Relaxed structures: I-42d CdGeAs2(100) on F-43m InP(100)

1 cell of CdGeAs2(100) on 4 of InP(100), with [010] along [001]; the film is strained by +4.5% and −1.2% in the plane and −1.7% along its normal. The learned potential PET-MAD placed the film on the substrate, for up to three pairs of terminations. DFT then relaxed up to 6 Å on each side of the interface, with the rest of the substrate held and the rest of the film rigid, and the same atoms of each slab alone.

The interface (32 As, 16 Cd, 16 Ge, 32 In and 32 P atoms), relaxed in r2SCAN+rVV10:
128
Lattice="4.162 4.162 0 -8.3241 8.3241 0 0 0 60.48" pbc="T T F"
In -0.001 0.005 7.884
In -4.163 4.167 7.884
P 0.001 2.387 8.091
P 0.001 5.946 8.089
P -4.161 6.549 8.091
P -4.161 10.108 8.089
In -2.08 6.242 9.644
In 2.078 6.243 9.645
In -6.242 10.404 9.644
In -2.084 10.405 9.645
P -2.088 4.161 11.132
P 2.088 4.16 11.133
P -6.25 8.323 11.132
P -2.074 8.322 11.133
In 0 0 12.596
In -4.162 4.162 12.596
In 0 4.162 12.596
In -4.162 8.324 12.596
P 0 2.081 14.067
P -4.162 6.243 14.067
P 0 6.243 14.067
P -4.162 10.405 14.067
In -2.081 2.081 15.539
In 2.081 2.081 15.539
In -6.243 6.243 15.539
In -2.081 6.243 15.539
P -2.081 4.162 17.01
P 2.081 4.162 17.01
P -6.243 8.324 17.01
P -2.081 8.324 17.01
In 0 0 18.482
In -4.162 4.162 18.482
In 0 4.162 18.482
In -4.162 8.324 18.482
P 0 2.081 19.954
P -4.162 6.243 19.954
P 0 6.243 19.954
P -4.162 10.405 19.954
In -2.081 2.081 21.425
In 2.081 2.081 21.425
In -6.243 6.243 21.425
In -2.081 6.243 21.425
P -2.081 4.162 22.896
P 2.081 4.162 22.896
P -6.243 8.324 22.896
P -2.081 8.324 22.896
In 0 0 24.368
In -4.162 4.162 24.368
In 0 4.162 24.368
In -4.162 8.324 24.368
P 0.028 2.08 25.831
P 0.028 6.238 25.834
P -4.191 6.253 25.843
P -4.192 10.402 25.842
In -2.042 2.112 27.297
In -2.077 6.252 27.276
In -6.25 10.392 27.34
In -2.123 10.382 27.318
P -2.036 4.178 28.727
P -2.079 8.307 28.736
P 2.169 4.178 28.823
P -6.39 8.319 28.855
In -0.018 4.138 30.225
Ge 4.107 4.131 30.173
Cd -4.13 4.187 30.161
In -4.139 8.357 30.191
As -4.142 10.535 31.593
As -0.086 1.938 31.675
As -4.046 6.259 31.742
As -0.01 6.25 31.828
Ge 2.079 6.226 33.135
Cd -6.219 6.227 33.182
Ge -2.113 6.183 33.162
Cd -6.207 10.426 33.176
As -2.062 4.118 34.468
As 2.193 4.291 34.631
As -2.178 8.178 34.617
As -6.228 8.325 34.776
Cd 0.006 4.147 36.088
Cd -4.146 4.163 36.09
Ge -8.31 8.313 36.081
Ge -4.147 8.318 36.08
As -4.151 10.397 37.389
As -0.094 1.953 37.552
As -4.044 6.358 37.554
As 0.012 6.235 37.705
Ge -2.066 2.075 39.01
Ge -2.067 6.232 39.01
Cd -6.227 10.406 39.019
Cd -2.075 10.39 39.018
As -2.07 4.154 40.318
As 2.199 4.277 40.483
As -2.175 8.196 40.482
As -6.231 8.316 40.635
Cd 0.006 4.147 41.947
Cd -4.146 4.163 41.949
Ge -8.31 8.313 41.939
Ge -4.147 8.318 41.939
As -4.151 10.397 43.247
As -0.094 1.953 43.411
As -4.044 6.358 43.412
As 0.012 6.235 43.564
Ge -2.066 2.075 44.868
Ge -2.067 6.232 44.869
Cd -6.227 10.406 44.878
Cd -2.075 10.39 44.876
As -2.07 4.154 46.177
As 2.199 4.277 46.342
As -2.175 8.196 46.34
As -6.231 8.316 46.493
Cd 0.006 4.147 47.806
Cd -4.146 4.163 47.807
Ge -8.31 8.313 47.798
Ge -4.147 8.318 47.798
As -4.173 10.399 49.139
As -0.093 1.964 49.273
As 0.033 6.22 49.34
As -4.043 6.359 49.259
Ge -2.016 6.153 50.65
Ge 2.063 6.19 50.727
Cd 2.074 2.248 50.831
Cd -2.09 10.358 50.766
As -2.452 4.131 52.025
Ge -4.302 8.075 52.218
As -1.99 8.041 52.274
As 2.494 4.424 52.353
As -6.476 8.332 52.521
Cd 0.012 4.216 52.613

The strained slab of I-42d CdGeAs2(100) alone (32 As, 16 Cd and 16 Ge atoms), relaxed in r2SCAN+rVV10:
64
Lattice="4.162 4.162 0 -8.3241 8.3241 0 0 0 34.56" pbc="T T F"
Cd -4.07 4.144 6.589
As -4.122 10.137 6.65
As -0.256 2.142 6.947
Ge 3.976 3.997 6.914
As -3.877 6.622 6.861
As -0.012 5.85 7.198
Cd -6.062 6.204 8.39
Cd 2.092 2.093 8.472
Ge -2.121 6.203 8.499
Ge 2.011 6.269 8.581
As -2.091 4.168 9.873
As 2.192 4.274 9.988
As -2.176 8.208 9.951
As -6.228 8.297 10.074
Cd -4.15 4.166 11.428
Cd 0.001 4.15 11.427
Ge -8.314 8.316 11.419
Ge -4.151 8.321 11.418
As -4.156 10.4 12.727
As -0.098 1.956 12.89
As -4.049 6.361 12.892
As 0.008 6.238 13.044
Ge -2.07 2.078 14.348
Ge -2.071 6.235 14.348
Cd -6.231 10.409 14.357
Cd -2.08 10.393 14.356
As -2.075 4.157 15.656
As 2.194 4.28 15.821
As -2.179 8.199 15.82
As -6.235 8.319 15.973
Cd -4.15 4.166 17.287
Cd 0.001 4.15 17.285
Ge -8.314 8.316 17.278
Ge -4.151 8.321 17.277
As -4.156 10.4 18.586
As -0.098 1.956 18.749
As -4.049 6.361 18.751
As 0.008 6.238 18.902
Ge -2.07 2.078 20.207
Ge -2.071 6.235 20.207
Cd -6.231 10.409 20.216
Cd -2.08 10.393 20.215
As -2.075 4.157 21.515
As 2.194 4.28 21.68
As -2.179 8.199 21.679
As -6.235 8.319 21.832
Cd -4.15 4.166 23.146
Cd 0.001 4.15 23.144
Ge -8.314 8.316 23.137
Ge -4.151 8.321 23.136
As -4.177 10.402 24.477
As -0.097 1.967 24.612
As -4.048 6.362 24.597
As 0.028 6.223 24.678
Ge -2.02 6.156 25.988
Ge 2.058 6.192 26.065
Cd -2.094 10.361 26.104
Cd 2.069 2.25 26.169
As -2.456 4.134 27.363
As -1.995 8.044 27.612
Ge -4.307 8.078 27.556
As 2.49 4.427 27.691
As -6.481 8.335 27.859
Cd 0.008 4.219 27.951

The interface (32 As, 16 Cd, 16 Ge, 32 In and 32 P atoms), relaxed in r2SCAN+rVV10:
128
Lattice="4.162 4.162 0 -8.3241 8.3241 0 0 0 60.48" pbc="T T F"
P 0.004 6.188 6.652
P -4.158 10.35 6.652
In -1.606 6.25 8.474
In 1.603 6.253 8.485
In -5.768 10.412 8.474
In -2.56 10.415 8.485
P -2.086 4.17 9.886
P 2.081 4.167 9.883
P -6.248 8.332 9.886
P -2.081 8.329 9.883
In -0.003 0.025 11.381
In -0.002 4.137 11.377
In -4.165 4.187 11.381
In -4.164 8.3 11.377
P 0 2.081 12.845
P -4.162 6.243 12.845
P 0 6.243 12.845
P -4.162 10.405 12.845
In -2.081 2.081 14.317
In 2.081 2.081 14.317
In -6.243 6.243 14.317
In -2.081 6.243 14.317
P -2.081 4.162 15.788
P 2.081 4.162 15.788
P -6.243 8.324 15.788
P -2.081 8.324 15.788
In 0 0 17.26
In -4.162 4.162 17.26
In 0 4.162 17.26
In -4.162 8.324 17.26
P 0 2.081 18.732
P -4.162 6.243 18.732
P 0 6.243 18.732
P -4.162 10.405 18.732
In -2.081 2.081 20.203
In 2.081 2.081 20.203
In -6.243 6.243 20.203
In -2.081 6.243 20.203
P -2.081 4.162 21.674
P 2.081 4.162 21.674
P -6.243 8.324 21.674
P -2.081 8.324 21.674
In 0 0 23.146
In -4.162 4.162 23.146
In 0 4.162 23.146
In -4.162 8.324 23.146
P 0 2.081 24.618
P -4.162 6.243 24.618
P 0 6.243 24.618
P -4.162 10.405 24.618
In -6.232 10.391 26.04
In -2.112 2.115 26.105
In -2.108 6.319 26.102
In -2.048 10.34 26.134
P 2.225 4.155 27.436
P -6.192 8.329 27.5
P -2.184 4.25 27.607
P -1.913 8.264 27.704
In 0.129 4.381 28.812
In -4.109 8.452 28.91
In 0.08 0.188 28.972
In -0.506 6.933 29.607
P -2.86 4.527 29.748
P 0.052 2.329 30.259
As -4.134 10.554 30.505
As -4.104 6.402 30.615
Cd 1.953 2.399 31.905
Cd -1.75 2.596 31.922
Ge -6.347 6.418 31.923
Ge -1.985 6.821 31.875
As -2.01 4.779 33.315
As -6.459 8.499 33.296
As 1.977 4.582 33.424
As -2.205 8.684 33.391
Ge -0.101 0.376 34.773
Cd -4.172 4.549 34.821
Ge -0.071 4.559 34.796
Cd -4.369 8.726 34.856
As -0.078 2.47 36.107
As -0.182 6.512 36.271
As -4.133 10.917 36.272
As -4.238 6.632 36.424
Cd -2.154 2.479 37.738
Cd 1.998 2.463 37.736
Ge -6.318 6.629 37.728
Ge -2.154 6.634 37.728
As -2.159 8.713 39.036
As -2.052 4.674 39.201
As -6.425 8.593 39.2
As 2.005 4.551 39.353
Ge -0.073 0.391 40.657
Cd -4.245 4.544 40.666
Ge -0.075 4.548 40.658
Cd -4.235 8.722 40.667
As -0.078 2.47 41.966
As -0.182 6.512 42.129
As -4.133 10.917 42.131
As -4.238 6.632 42.283
Cd -2.154 2.479 43.596
Cd 1.998 2.463 43.595
Ge -6.318 6.629 43.587
Ge -2.154 6.634 43.587
As -2.159 8.713 44.895
As -2.052 4.674 45.06
As -6.425 8.593 45.059
As 2.005 4.551 45.212
Ge -0.073 0.391 46.516
Cd -4.245 4.544 46.524
Ge -0.075 4.548 46.517
Cd -4.235 8.722 46.526
As -0.078 2.47 47.825
As -0.182 6.512 47.988
As -4.133 10.917 47.99
As -4.238 6.632 48.141
Cd 1.982 2.244 49.341
Cd -2.157 2.631 49.469
Ge -6.275 6.652 49.498
Ge -2.177 6.672 49.468
As 1.894 4.438 50.668
As -2.207 8.743 50.883
As -1.994 4.81 51.024
As -6.574 8.562 51.021
Cd -4.459 9.793 52.03
Ge 3.728 4.179 52.242
Cd 0.026 8.008 52.163
Ge 0.091 4.34 52.294
As -0.75 2.125 53.639
As 0.934 6.182 53.842

The strained slab of I-42d CdGeAs2(100) alone (32 As, 16 Cd and 16 Ge atoms), relaxed in r2SCAN+rVV10:
64
Lattice="4.162 4.162 0 -8.3241 8.3241 0 0 0 38.4" pbc="T T F"
As -3.767 9.82 7.492
As -3.904 7.329 7.712
Ge -6.117 6.501 9.059
Ge -1.792 6.989 9.114
Cd -5.605 10.701 9.148
Cd 0.915 6.866 9.255
As -1.982 4.792 10.297
As -6.563 8.576 10.333
As 1.984 4.612 10.425
As -2.018 8.84 10.663
Ge -0.075 4.522 11.833
Ge -0.126 0.44 11.858
Cd -4.371 8.737 11.854
Cd -3.968 4.577 11.987
As -0.075 2.49 13.18
As -0.179 6.531 13.344
As -4.13 10.937 13.345
As -4.235 6.652 13.497
Cd -2.151 2.499 14.81
Cd 2.001 2.483 14.809
Ge -6.315 6.649 14.801
Ge -2.151 6.654 14.801
As -2.156 8.733 16.109
As -2.049 4.694 16.274
As -6.422 8.613 16.273
As 2.008 4.571 16.426
Ge -0.07 0.411 17.73
Cd -4.242 4.564 17.738
Ge -0.072 4.568 17.731
Cd -4.232 8.742 17.74
As -0.075 2.49 19.039
As -0.179 6.531 19.202
As -4.13 10.937 19.204
As -4.235 6.652 19.355
Cd -2.151 2.499 20.669
Cd 2.001 2.483 20.668
Ge -6.315 6.649 20.66
Ge -2.151 6.654 20.66
As -2.156 8.733 21.968
As -2.049 4.694 22.133
As -6.422 8.613 22.132
As 2.008 4.571 22.285
Ge -0.07 0.411 23.589
Cd -4.242 4.564 23.597
Ge -0.072 4.568 23.59
Cd -4.232 8.742 23.599
As -0.075 2.49 24.897
As -0.179 6.531 25.061
As -4.13 10.937 25.062
As -4.235 6.652 25.214
Cd 1.985 2.264 26.414
Cd -2.154 2.651 26.542
Ge -2.174 6.691 26.541
Ge -6.272 6.671 26.57
As 1.897 4.457 27.741
As -2.204 8.762 27.956
As -1.991 4.83 28.097
As -6.571 8.582 28.094
Cd -4.456 9.812 29.102
Cd 0.029 8.027 29.236
Ge 3.731 4.199 29.314
Ge 0.093 4.36 29.366
As -0.747 2.145 30.712
As 0.937 6.202 30.915

The interface (32 As, 16 Cd, 16 Ge, 32 In and 32 P atoms), relaxed in r2SCAN+rVV10:
128
Lattice="4.162 4.162 0 -8.3241 8.3241 0 0 0 60.48" pbc="T T F"
P 0.004 6.188 7.078
P -4.158 10.35 7.078
In -1.606 6.25 8.9
In 1.603 6.253 8.911
In -5.768 10.412 8.9
In -2.56 10.415 8.911
P -2.086 4.17 10.312
P 2.081 4.167 10.308
P -6.248 8.332 10.312
P -2.081 8.329 10.308
In -0.003 0.025 11.807
In -0.002 4.137 11.803
In -4.165 4.187 11.807
In -4.164 8.3 11.803
P 0 2.081 13.271
P -4.162 6.243 13.271
P 0 6.243 13.271
P -4.162 10.405 13.271
In -2.081 2.081 14.743
In 2.081 2.081 14.743
In -6.243 6.243 14.743
In -2.081 6.243 14.743
P -2.081 4.162 16.214
P 2.081 4.162 16.214
P -6.243 8.324 16.214
P -2.081 8.324 16.214
In 0 0 17.686
In -4.162 4.162 17.686
In 0 4.162 17.686
In -4.162 8.324 17.686
P 0 2.081 19.157
P -4.162 6.243 19.157
P 0 6.243 19.157
P -4.162 10.405 19.157
In -2.081 2.081 20.629
In 2.081 2.081 20.629
In -6.243 6.243 20.629
In -2.081 6.243 20.629
P -2.081 4.162 22.1
P 2.081 4.162 22.1
P -6.243 8.324 22.1
P -2.081 8.324 22.1
In 0 0 23.572
In -4.162 4.162 23.572
In 0 4.162 23.572
In -4.162 8.324 23.572
P 0 2.081 25.043
P -4.162 6.243 25.043
P 0 6.243 25.043
P -4.162 10.405 25.043
In -6.224 6.225 26.524
In 2.057 6.248 26.536
In -2.068 6.263 26.543
In -6.253 10.337 26.469
P 1.896 4.074 27.907
P -2.1 4.18 28.016
P -6.24 8.31 28.01
P -2.03 8.347 28.052
In 4.005 4.06 29.234
In -4.14 8.7 29.461
In -0.08 3.924 29.572
In -4.109 4.253 29.597
P -0.186 1.75 31.017
Ge 0.038 6.157 30.995
P -3.934 6.542 31.069
Cd -3.857 10.665 31.443
As 2.145 6.173 32.395
As -1.98 6.371 32.406
As -5.705 6.556 32.595
As 2.23 2.286 32.744
Cd -1.705 4.228 33.939
Cd -1.705 8.449 34.017
Ge 2.508 4.3 34.052
Ge -5.819 8.567 34.059
As 0.482 4.475 35.448
As -7.905 8.51 35.358
As -3.874 8.404 35.516
As -3.767 4.316 35.619
Ge -3.784 6.424 36.946
Ge 0.373 6.423 36.947
Cd 0.369 2.252 36.954
Cd -3.777 10.587 36.956
As -1.705 6.419 38.255
As -1.826 2.153 38.418
As -5.744 6.526 38.419
As -5.868 10.583 38.571
Cd -1.696 4.343 39.885
Ge 2.459 4.343 39.875
Ge -5.87 8.504 39.876
Cd -1.712 8.495 39.884
As -7.948 8.5 41.184
As 0.499 4.445 41.349
As -3.907 8.396 41.347
As -3.787 4.34 41.501
Cd 0.369 2.252 42.813
Ge -3.784 6.424 42.805
Ge 0.373 6.423 42.805
Cd -3.777 10.587 42.814
As -1.705 6.419 44.113
As -1.826 2.153 44.277
As -5.744 6.526 44.278
As -5.868 10.583 44.43
Cd -1.696 4.343 45.744
Ge 2.459 4.343 45.734
Ge -5.87 8.504 45.735
Cd -1.712 8.495 45.742
As -7.948 8.5 47.043
As 0.499 4.445 47.208
As -3.907 8.396 47.206
As -3.787 4.34 47.359
Cd 0.369 2.252 48.672
Ge -3.784 6.424 48.663
Ge 0.373 6.423 48.664
Cd -3.777 10.587 48.673
As -1.704 6.398 50.005
As -1.815 2.154 50.139
As -5.743 6.527 50.125
As -5.882 10.603 50.206
Ge -5.95 8.555 51.516
Ge 2.411 4.309 51.593
Cd -1.745 8.481 51.632
Cd -1.531 4.32 51.697
As -7.972 8.119 52.891
Ge -4.028 6.268 53.084
As -4.061 8.58 53.14
As 0.646 4.741 53.219
As -3.77 4.094 53.387
Cd 0.437 2.259 53.479
